Relaxed surfaces of PaAlPt (F-43m)

Miller indices refer to the conventional cell with roughly a = 6.4 Å. A slab's termination, or an adsorbate's site, needn't be the most stable one. Unless it was free, the lattice is the bulk crystal's, which may come from another functional.

A (210) slab (20 Al, 20 Pa and 20 Pt atoms), relaxed in r2SCAN:
60
Lattice="6.5004 0 0 0 14.5353 0 0 0 30.0353" pbc="T T F"
Pt 4.995 2.114 8.827
Pt 1.753 9.043 8.84
Al 5.669 4.634 8.914
Al 0.148 7.117 9.001
Pa 0.126 14.481 9.063
Pa 3.471 6.963 9.224
Al 3.427 0.123 9.258
Pa 1.609 12.315 9.549
Pt 4.782 12.433 10.026
Pt 1.448 5.13 10.145
Pa 6.359 10.045 10.463
Pa 3.284 3.072 10.627
Al 0.081 2.835 10.749
Al 3.207 10.021 10.694
Pt 1.671 0.766 11.314
Pt 4.672 8.062 11.52
Al 6.42 13.053 12.021
Pa 6.253 5.796 12.137
Pa 3.188 13.02 12.143
Al 3.051 5.872 12.175
Pt 1.424 10.849 12.672
Pt 4.873 3.484 12.936
Al 3.29 1.446 13.481
Al 6.333 8.767 13.496
Pa 0.078 1.376 13.595
Pa 3.057 8.75 13.682
Pt 4.848 13.766 14.216
Pt 1.514 6.462 14.258
Al 6.492 4.316 14.98
Pa 6.499 11.62 14.981
Pa 3.249 4.369 15.055
Al 3.242 11.673 15.055
Pt 1.597 2.223 15.82
Pt 4.765 9.527 15.777
Pa 3.328 0.078 16.44
Pa 6.307 7.239 16.354
Al 3.083 7.222 16.54
Al 0.04 0.008 16.554
Pt 1.622 12.505 17.099
Pt 4.675 5.14 17.363
Pa 6.438 2.969 17.892
Al 6.301 10.117 17.86
Pa 3.003 10.193 17.898
Al 3.169 2.936 18.014
Pt 1.422 7.927 18.516
Pt 4.922 0.687 18.721
Al 6.457 5.968 19.341
Al 3.332 13.153 19.286
Pa 0.034 12.917 19.408
Pa 3.109 5.944 19.573
Pt 4.698 10.859 19.89
Pt 1.532 3.556 20.01
Pa 4.859 3.674 20.486
Al 0.177 1.331 20.777
Pa 0.221 9.026 20.811
Pa 3.377 1.508 20.972
Al 3.398 8.872 21.034
Al 2.418 11.355 21.121
Pt 5.003 6.946 21.195
Pt 1.745 13.875 21.208

A (210) slab (10 Al, 10 Pa and 10 Pt atoms), relaxed in r2SCAN with the first 12 atoms held:
30
Lattice="6.5004 0 0 -3.2502 7.2677 0 0 0 29.3086" pbc="T T F"
Pt -1.625 3.634 12.111
Pa 0 1.454 12.837
Al 3.25 1.454 12.837
Pt 1.625 6.541 13.564
Al 0 4.361 14.291
Pa 3.25 4.361 14.291
Pt 1.625 2.18 15.018
Al 0 0 15.744
Pa 3.25 0 15.744
Pt -1.625 5.087 16.471
Pa 0 2.907 17.198
Al 3.25 2.907 17.198
Pt 5.11 1.76 8.174
Pa -2.942 7.082 8.496
Al 0.273 7.121 8.558
Pt 1.749 5.147 9.484
Al 0.171 2.93 9.833
Pa 3.36 2.868 9.88
Pt 1.663 0.762 10.691
Pa 0.002 5.791 11.414
Al 3.295 5.797 11.427
Pt 4.76 0.79 18.018
Pa 3.103 5.813 18.55
Al -0.027 5.988 18.71
Pt 1.487 3.588 19.463
Pa -1.565 3.632 19.735
Al 0.079 1.322 20.181
Pa 3.283 1.54 20.36
Pt -1.791 6.568 20.555
Al 2.826 4.66 21.395

A (111) slab (4 Al, 4 Pa and 4 Pt atoms), relaxed in r2SCAN with the first 6 atoms held:
12
Lattice="4.5965 0 0 -2.2982 3.9807 0 0 0 28.6355" pbc="T T F"
Al 2.298 1.327 11.503
Pt 0 0 12.441
Pa 0 2.654 13.38
Al 0 0 15.256
Pt 0 2.654 16.194
Pa 2.298 1.327 17.133
Al 0 2.654 8.038
Pt 2.298 1.327 8.808
Pa 0 0 9.62
Al 0 2.654 18.995
Pt 2.298 1.327 19.962
Pa 0 0 20.787

A (331) slab (20 Al, 20 Pa and 20 Pt atoms), relaxed in r2SCAN with the first 26 atoms held:
60
Lattice="9.1929 0 0 2.2982 10.0178 0 0 0 30.4129" pbc="T T F"
Pa 4.596 1.055 12.224
Pa 9.193 1.055 12.224
Al 2.298 7.909 12.97
Al 6.895 7.909 12.97
Pt 4.596 6.327 13.342
Pt 9.193 6.327 13.342
Pa 2.298 4.745 13.715
Pa 6.895 4.745 13.715
Al 2.298 1.582 14.461
Al 6.895 1.582 14.461
Pt 0 0 14.834
Pt 4.596 0 14.834
Pa 4.596 8.436 15.206
Pa 9.193 8.436 15.206
Al 4.596 5.273 15.952
Al 9.193 5.273 15.952
Pt 2.298 3.691 16.325
Pt 6.895 3.691 16.325
Pa 4.596 2.109 16.698
Pa 9.193 2.109 16.698
Al 2.298 8.963 17.443
Al 6.895 8.963 17.443
Pt 4.596 7.382 17.816
Pt 9.193 7.382 17.816
Pa 2.298 5.8 18.189
Pa 6.895 5.8 18.189
Al 2.302 6.642 8.78
Al 6.892 6.64 8.867
Pa 2.343 3.539 9.132
Pa 6.848 3.535 9.123
Pt 9.192 5.23 9.143
Pt 4.596 5.272 9.135
Pa 9.19 2.012 9.36
Al 2.451 0.437 9.947
Al 6.746 0.427 9.942
Pt 2.292 9.072 10.258
Pt 6.898 8.941 10.418
Pa 4.546 7.449 10.744
Pa 9.241 7.419 10.716
Al 4.601 4.197 11.447
Al 9.19 4.246 11.496
Pt 2.286 2.684 11.794
Pt 6.908 2.684 11.788
Al 2.283 2.618 18.961
Al 6.909 2.624 18.954
Pt 9.189 1.04 19.341
Pt 4.602 1.174 19.271
Pa 4.671 9.478 19.701
Pa 9.118 9.472 19.7
Al 9.166 6.15 20.394
Al 4.621 6.167 20.379
Pt 6.894 4.69 20.717
Pt 2.295 4.593 20.795
Pa 9.168 3.046 21.231
Pa 4.623 3.102 21.198
Al 6.893 7.084 21.791
Al 2.296 9.709 21.84
Pt 4.434 8.102 22.005
Pt 9.355 8.1 22.005
Pa 2.299 6.645 22.613

A (100) slab (10 Al, 10 Pa and 10 Pt atoms), relaxed in r2SCAN:
30
Lattice="6.5004 0 0 0 6.5004 0 0 0 31.751" pbc="T T F"
Pt 1.625 4.875 8.398
Pa 6.344 0.156 9.363
Pa 3.406 3.094 9.363
Al 0.045 3.296 9.5
Al 3.205 6.455 9.5
Pt 1.625 1.625 10.997
Pt 4.875 4.875 10.998
Pa 3.278 0.029 12.645
Pa 6.473 3.221 12.645
Al 3.228 3.274 12.592
Al 0.022 6.477 12.592
Pt 1.625 4.875 14.204
Pt 4.875 1.625 14.298
Pa 0.034 0 15.875
Al 3.271 0 15.875
Pa 3.216 3.25 15.875
Al 6.479 3.25 15.875
Pt 1.625 1.625 17.547
Pt 4.875 4.875 17.453
Pa 6.473 3.279 19.106
Pa 3.278 6.472 19.106
Al 0.022 0.023 19.159
Al 3.228 3.227 19.159
Pt 4.875 1.625 20.753
Pt 1.625 4.875 20.754
Al 3.205 0.046 22.251
Al 0.045 3.204 22.251
Pa 3.406 3.406 22.388
Pa 6.344 6.344 22.388
Pt 1.625 1.625 23.353
